Relaxed structures: Pmc21 AlGaN2(100) [wurtzite (11-20)] on C2/c Nb2O5(100)

1 cell of AlGaN2(100) on 1 of Nb2O5(100), with [001] along [010]; the film is strained by +2.0% and −4.3% in the plane and +0.7% along its normal. The learned potential PET-MAD placed the film on the substrate, for up to three pairs of terminations. DFT then relaxed up to 6 Å on each side of the interface, with the rest of the substrate held and the rest of the film rigid, and the same atoms of each slab alone.

The interface (12 Al, 12 Ga, 24 N, 12 Nb and 30 O atoms), relaxed in r2SCAN+rVV10:
90
Lattice="4.868 0 0 0 5.5447 0 0 0 50.4" pbc="T T F"
O 4.728 2.349 7.154
O 0.142 5.122 7.157
O 2.331 2.125 7.939
O 2.537 4.896 7.937
Nb 3.782 0.767 7.955
Nb 1.077 3.539 7.954
O 4.353 0.87 9.746
O 0.513 3.641 9.747
O 2.152 0.005 11.083
O 2.714 2.777 11.082
Nb 3.685 1.32 11.484
Nb 1.184 4.093 11.484
O 0.352 2.2 12.289
O 4.516 4.972 12.289
O 2.786 1.142 13.381
O 2.082 3.915 13.381
Nb 1.259 2.033 14.197
Nb 3.609 4.805 14.197
O 0.276 0.571 14.579
O 4.592 3.344 14.579
O 1.948 2.5 15.918
O 2.92 5.272 15.918
O 4.592 1.657 17.258
O 0.276 4.429 17.258
Nb 3.609 0.195 17.64
Nb 1.259 2.967 17.64
O 2.082 1.086 18.455
O 2.786 3.858 18.455
O 0.354 2.802 19.543
O 4.516 0.025 19.551
Nb 1.183 0.917 20.355
Nb 3.698 3.69 20.367
O 2.719 2.227 20.747
O 2.155 4.999 20.773
O 0.496 1.43 22.051
O 4.351 4.108 22.105
O 2.858 0.658 23.505
Nb 1.086 1.808 23.837
O 2.145 3.33 23.775
Nb 3.666 4.618 23.83
O 0.641 5.309 24.159
O 4.37 2.551 24.662
N 1.555 1.458 25.911
Al 3.399 1.529 25.897
N 3.819 5.23 25.928
Al 0.824 5.285 25.957
Ga 0.905 2.429 27.444
N 1.375 4.3 27.445
N 3.847 2.395 27.495
Ga 3.303 4.261 27.473
N 1.454 1.448 29.035
Al 3.32 1.48 29.05
Al 0.878 5.197 29.045
N 3.882 5.228 29.05
Ga 0.886 2.407 30.619
N 3.825 2.381 30.628
N 1.39 4.289 30.616
Ga 3.321 4.259 30.625
N 1.454 1.443 32.202
Al 3.318 1.48 32.201
Al 0.886 5.186 32.202
N 3.89 5.223 32.201
Ga 0.885 2.406 33.783
N 3.821 2.382 33.782
N 1.388 4.284 33.783
Ga 3.319 4.26 33.782
N 1.454 1.443 35.364
Al 3.318 1.48 35.364
Al 0.886 5.186 35.364
N 3.89 5.223 35.363
Ga 0.885 2.406 36.946
N 3.821 2.382 36.945
N 1.388 4.284 36.945
Ga 3.319 4.26 36.944
N 1.449 1.438 38.521
Al 3.315 1.478 38.52
Al 0.882 5.187 38.521
N 3.884 5.227 38.521
Ga 0.884 2.412 40.081
N 3.819 2.369 40.106
N 1.385 4.296 40.106
Ga 3.319 4.253 40.08
N 1.455 1.442 41.684
Al 3.316 1.459 41.713
Al 0.884 5.204 41.713
N 3.891 5.222 41.684
Ga 0.781 2.575 43.06
Ga 3.216 4.087 43.059
N 3.844 2.357 43.246
N 1.411 4.306 43.248

The strained slab of Pmc21 AlGaN2(100) [wurtzite (11-20)] alone (12 Al, 12 Ga and 24 N atoms), relaxed in r2SCAN+rVV10:
48
Lattice="4.868 0 0 0 5.5447 0 0 0 30.72" pbc="T T F"
N 1.481 1.466 6.661
N 3.915 5.199 6.661
Al 3.24 1.308 6.877
Al 0.806 5.357 6.877
Ga 0.905 2.419 8.213
Ga 3.339 4.247 8.213
N 3.844 2.377 8.267
N 1.41 4.289 8.267
N 1.461 1.448 9.837
N 3.895 5.218 9.837
Al 3.328 1.474 9.86
Al 0.894 5.192 9.86
Ga 0.898 2.405 11.419
N 3.835 2.381 11.427
N 1.402 4.285 11.427
Ga 3.332 4.261 11.419
N 1.463 1.443 13.003
Al 3.327 1.48 13.003
Al 0.894 5.186 13.003
N 3.898 5.223 13.002
Ga 0.894 2.406 14.585
N 3.83 2.382 14.584
N 1.397 4.284 14.584
Ga 3.328 4.26 14.584
N 1.463 1.443 16.166
Al 3.327 1.48 16.165
Al 0.894 5.186 16.165
N 3.898 5.223 16.165
Ga 0.894 2.406 17.747
N 3.83 2.382 17.746
N 1.397 4.284 17.747
Ga 3.328 4.26 17.746
N 1.458 1.438 19.323
Al 3.324 1.478 19.322
Al 0.891 5.187 19.322
N 3.892 5.227 19.323
Ga 0.893 2.412 20.882
N 3.828 2.369 20.907
N 1.394 4.296 20.907
Ga 3.327 4.253 20.882
N 1.464 1.442 22.486
Al 3.325 1.459 22.515
Al 0.892 5.204 22.515
N 3.9 5.222 22.485
Ga 0.79 2.575 23.861
Ga 3.224 4.087 23.86
N 3.853 2.357 24.048
N 1.42 4.306 24.05

The interface (12 Al, 12 Ga, 24 N, 12 Nb and 30 O atoms), relaxed in r2SCAN+rVV10:
90
Lattice="4.868 0 0 0 5.5447 0 0 0 50.4" pbc="T T F"
O 4.728 2.349 7.104
O 0.142 5.122 7.107
Nb 3.782 0.767 7.905
O 2.331 2.125 7.889
Nb 1.077 3.539 7.904
O 2.537 4.896 7.887
O 4.353 0.87 9.696
O 0.513 3.641 9.696
O 2.152 0.005 11.032
O 2.714 2.777 11.032
Nb 3.685 1.32 11.433
Nb 1.184 4.093 11.434
O 0.352 2.2 12.239
O 4.516 4.972 12.239
O 2.786 1.142 13.331
O 2.082 3.915 13.331
Nb 1.259 2.033 14.146
Nb 3.609 4.805 14.146
O 0.276 0.571 14.528
O 4.592 3.344 14.528
O 1.948 2.5 15.868
O 2.92 5.272 15.868
O 4.592 1.657 17.207
O 0.276 4.429 17.207
Nb 3.609 0.195 17.59
Nb 1.259 2.967 17.59
O 2.082 1.086 18.405
O 2.786 3.858 18.405
O 4.514 0.028 19.502
O 0.357 2.803 19.492
Nb 1.183 0.917 20.308
Nb 3.696 3.689 20.311
O 2.727 2.22 20.692
O 2.15 4.996 20.719
O 0.524 1.443 22.013
O 4.342 4.108 22.049
O 2.868 0.602 23.502
Nb 1.121 1.765 23.805
O 2.166 3.299 23.764
Nb 3.703 4.565 23.798
O 0.633 5.306 24.112
O 4.423 2.557 24.59
Ga 3.443 1.482 25.933
N 1.549 1.472 25.951
N 3.827 5.133 25.971
Ga 0.892 5.211 26.017
Al 0.965 2.384 27.475
N 3.975 2.434 27.514
N 1.509 4.167 27.485
Al 3.369 4.213 27.498
Ga 3.388 1.449 29.072
N 1.457 1.476 29.068
Ga 0.944 5.144 29.08
N 3.885 5.113 29.081
Al 0.948 2.373 30.648
N 1.517 4.17 30.648
N 3.952 2.415 30.653
Al 3.382 4.21 30.654
Ga 3.385 1.447 32.228
N 1.454 1.471 32.229
Ga 0.951 5.138 32.229
N 3.887 5.114 32.228
Al 0.951 2.373 33.81
N 3.955 2.41 33.809
N 1.52 4.175 33.81
Al 3.384 4.211 33.81
Ga 3.385 1.447 35.39
N 1.454 1.471 35.391
Ga 0.951 5.138 35.392
N 3.887 5.114 35.391
Al 0.951 2.373 36.972
N 3.955 2.41 36.972
N 1.52 4.175 36.973
Al 3.384 4.211 36.972
N 1.461 1.473 38.547
N 3.895 5.112 38.547
Ga 3.392 1.445 38.551
Ga 0.958 5.139 38.552
Al 0.953 2.378 40.11
N 3.951 2.403 40.136
N 1.517 4.18 40.136
Al 3.386 4.204 40.108
N 1.469 1.471 41.704
N 3.903 5.111 41.703
Ga 3.397 1.434 41.758
Ga 0.963 5.147 41.757
Al 0.866 2.544 43.084
Al 3.299 4.037 43.081
N 3.978 2.389 43.305
N 1.543 4.193 43.304

The strained slab of Pmc21 AlGaN2(100) [wurtzite (11-20)] alone (12 Al, 12 Ga and 24 N atoms), relaxed in r2SCAN+rVV10:
48
Lattice="4.868 0 0 0 5.5447 0 0 0 30.72" pbc="T T F"
N 1.485 1.484 6.671
N 3.919 5.105 6.671
Ga 3.297 1.297 6.838
Ga 0.863 5.292 6.838
Al 0.96 2.388 8.2
N 3.969 2.42 8.233
N 1.535 4.17 8.233
Al 3.393 4.202 8.2
Ga 3.39 1.446 9.828
N 1.459 1.484 9.816
Ga 0.956 5.144 9.829
N 3.893 5.106 9.816
Al 0.956 2.377 11.393
N 3.96 2.418 11.397
N 1.525 4.173 11.398
Al 3.39 4.214 11.393
N 1.462 1.474 12.974
Ga 3.393 1.45 12.973
Ga 0.959 5.141 12.974
N 3.895 5.117 12.973
Al 0.959 2.377 14.555
N 3.963 2.413 14.554
N 1.528 4.178 14.555
Al 3.392 4.215 14.554
N 1.462 1.474 16.136
Ga 3.393 1.45 16.135
Ga 0.959 5.141 16.136
N 3.895 5.117 16.136
Al 0.959 2.377 17.717
N 3.963 2.413 17.716
N 1.528 4.178 17.717
Al 3.392 4.215 17.717
Ga 3.4 1.448 19.296
N 1.469 1.476 19.292
Ga 0.966 5.142 19.297
N 3.903 5.115 19.292
Al 0.96 2.382 20.854
N 3.959 2.406 20.881
N 1.525 4.183 20.881
Al 3.394 4.207 20.853
N 1.477 1.474 22.449
N 3.91 5.114 22.448
Ga 3.405 1.437 22.503
Ga 0.971 5.151 22.502
Al 0.874 2.547 23.828
Al 3.307 4.041 23.826
N 3.986 2.392 24.049
N 1.551 4.196 24.049
